Relaxed point defects in Hg4BeSe5 (I-4)

Each is one defect in a periodic cell, named by the atoms that it adds and removes. Nearby atoms may have rearranged, and its site needn't be the most stable one. Unless it was free, the lattice is the bulk crystal's, which may come from another functional.

One interstitial H atom (Be5HHg20Se25, charge +1), loosely relaxed in HSE06:
51
Lattice="0 9.3359 -5.9569 9.3359 0 -5.9569 -4.6679 -4.6679 -8.9354" pbc="T T T"
Hg 3.724 1.964 -17.867
Se -0.003 4.713 -16.41
Se 5.476 2.99 -16.167
Se 3.888 6.298 -16.164
Hg 2.727 -1.014 -14.941
Hg 0.882 2.782 -14.907
Be 4.705 4.646 -14.905
Be -4.622 4.658 -14.895
Se 2.986 3.955 -13.63
Se -2.951 5.441 -13.636
Se 6.344 5.488 -13.639
Se 4.773 -0.128 -13.469
Se 0.842 -1.672 -13.18
Se -0.772 1.654 -13.181
Hg 3.269 1.693 -12.464
Hg 7.492 3.764 -12.07
Hg 1.99 -3.748 -11.944
Hg 5.67 -2.064 -11.858
Be 0.009 -0.024 -11.917
Hg -1.969 3.685 -11.936
Hg 5.641 7.386 -11.894
Hg 1.983 5.653 -11.809
Se -1.65 -0.807 -10.658
H 4.584 2.495 -10.67
Se 7.711 8.533 -10.653
Se 1.67 0.757 -10.635
Se 0.006 4.627 -10.43
Se 3.927 6.358 -10.173
Se 5.731 3.102 -10.005
Hg -2.647 0.981 -8.986
Hg -0.926 -2.668 -8.91
Hg 2.742 -1.003 -8.944
Hg 1.039 2.723 -8.927
Be 4.725 4.752 -8.852
Hg -0.892 6.605 -8.933
Hg 2.692 8.396 -8.938
Hg 6.735 0.721 -8.845
Se 3.054 3.896 -7.653
Se 6.384 5.512 -7.595
Se 4.671 0.002 -7.44
Se -0.738 1.649 -7.27
Se 0.839 -1.677 -7.225
Se 8.606 1.64 -7.236
Se 0.82 7.652 -7.223
Be 0.055 0.003 -5.985
Hg 3.761 2.008 -5.932
Hg 1.983 5.615 -5.939
Se -1.611 -0.833 -4.727
Se 1.715 0.788 -4.72
Se 0.017 4.654 -4.46
Hg 0.999 2.671 -3.003

One interstitial H atom (Be5HHg20Se25, atomic moments summing to 0.7 μB), loosely relaxed in HSE06:
51
Lattice="0 9.3359 -5.9569 9.3359 0 -5.9569 -4.6679 -4.6679 -8.9354" pbc="T T T"
Be 4.657 4.664 -20.838
Hg 3.722 1.945 -17.927
Se -0.006 4.652 -16.389
Se 5.412 3.017 -16.167
Se 3.874 6.305 -16.145
Hg 2.56 -1.052 -15.023
Hg 0.928 2.702 -14.885
Be 4.668 4.682 -14.848
H 5.493 0.25 -14.015
Se -2.984 5.466 -13.659
Se 2.975 3.903 -13.625
Se 6.342 5.479 -13.629
Se 0.776 -1.702 -13.182
Se 4.38 -0.136 -13.155
Se -0.785 1.658 -13.176
Hg -1.987 3.727 -11.957
Hg 1.969 -3.736 -11.907
Be 0.019 -0.018 -11.939
Hg 7.326 3.765 -11.908
Hg 1.954 5.646 -11.881
Hg 5.612 7.371 -11.907
Hg 5.727 -2.105 -11.817
Hg 3.659 2.149 -11.818
Se -1.636 -0.841 -10.687
Se 1.662 0.795 -10.643
Se 7.666 8.549 -10.648
Se -0.016 4.642 -10.429
Se 5.486 2.999 -10.161
Se 3.886 6.331 -10.199
Hg -2.205 1.278 -9.297
Hg 2.711 -0.953 -8.963
Hg -0.885 -2.711 -8.934
Hg 6.628 0.901 -8.919
Hg 1.022 2.73 -8.914
Be 4.683 4.681 -8.929
Hg -0.905 6.614 -8.928
Hg 2.686 8.371 -8.943
Se 6.341 5.487 -7.677
Se 3.033 3.888 -7.648
Se 4.659 -0.011 -7.442
Se 0.806 -1.663 -7.231
Se 8.562 1.65 -7.237
Se -0.755 1.712 -7.18
Se 0.787 7.676 -7.216
Be 0.008 -0.02 -5.972
Hg 3.693 1.945 -5.952
Hg 1.981 5.639 -5.963
Se -1.646 -0.798 -4.684
Se 1.656 0.769 -4.696
Se 0.012 4.655 -4.49
Hg 0.922 2.69 -3.016

One interstitial H atom (Be5HHg20Se25, charge -1), relaxed in HSE06:
51
Lattice="0 9.3359 -5.9569 9.3359 0 -5.9569 -4.6679 -4.6679 -8.9354" pbc="T T T"
Be 4.605 4.704 -20.687
Hg 3.688 1.962 -17.93
Se -0.246 4.582 -16.463
Se 5.421 2.966 -16.189
Hg 0.918 2.712 -14.97
Hg 2.715 -0.95 -14.875
Be 4.659 4.66 -14.935
Se 6.445 5.451 -13.822
Se 2.96 3.886 -13.684
Se -3.025 5.518 -13.546
Se 4.678 -0.006 -13.393
Se 0.777 -1.649 -13.194
Se -0.782 1.661 -13.198
Hg 5.793 7.298 -12.073
Hg 3.688 1.999 -11.966
Hg 7.332 3.793 -11.989
Be -0.001 0.006 -11.923
Hg -2.018 3.677 -11.942
Hg 1.784 -3.722 -11.831
Hg 5.617 -1.931 -11.807
Hg 2.045 5.599 -11.824
Se -1.673 -0.805 -10.655
Se 1.694 0.759 -10.657
Se 7.574 8.615 -10.559
Se -0.001 4.585 -10.497
Se 5.497 2.94 -10.258
Se 4.12 6.24 -10.347
Se 3.804 -3.013 -10.21
H 1.259 7.317 -9.921
Hg 2.535 8.225 -9.095
Hg -2.703 0.941 -8.954
Hg 0.972 2.674 -8.954
Be 4.742 4.627 -9.02
Hg -0.638 6.713 -9.031
Hg -0.956 -2.72 -8.914
Hg 2.701 -0.953 -8.881
Hg 6.624 0.936 -8.918
Se 2.995 3.956 -7.751
Se 6.349 5.424 -7.676
Se 4.67 0.01 -7.417
Se -0.813 1.701 -7.278
Se 0.79 -1.694 -7.208
Se 8.528 1.655 -7.18
Se 0.697 7.703 -6.962
Be 0.001 0.065 -6.01
Hg 3.687 2.08 -6.018
Hg 1.936 5.617 -5.933
Se 1.649 0.952 -4.8
Se -1.642 -0.74 -4.692
Se -0.042 4.628 -4.46
Hg 0.925 2.662 -2.945
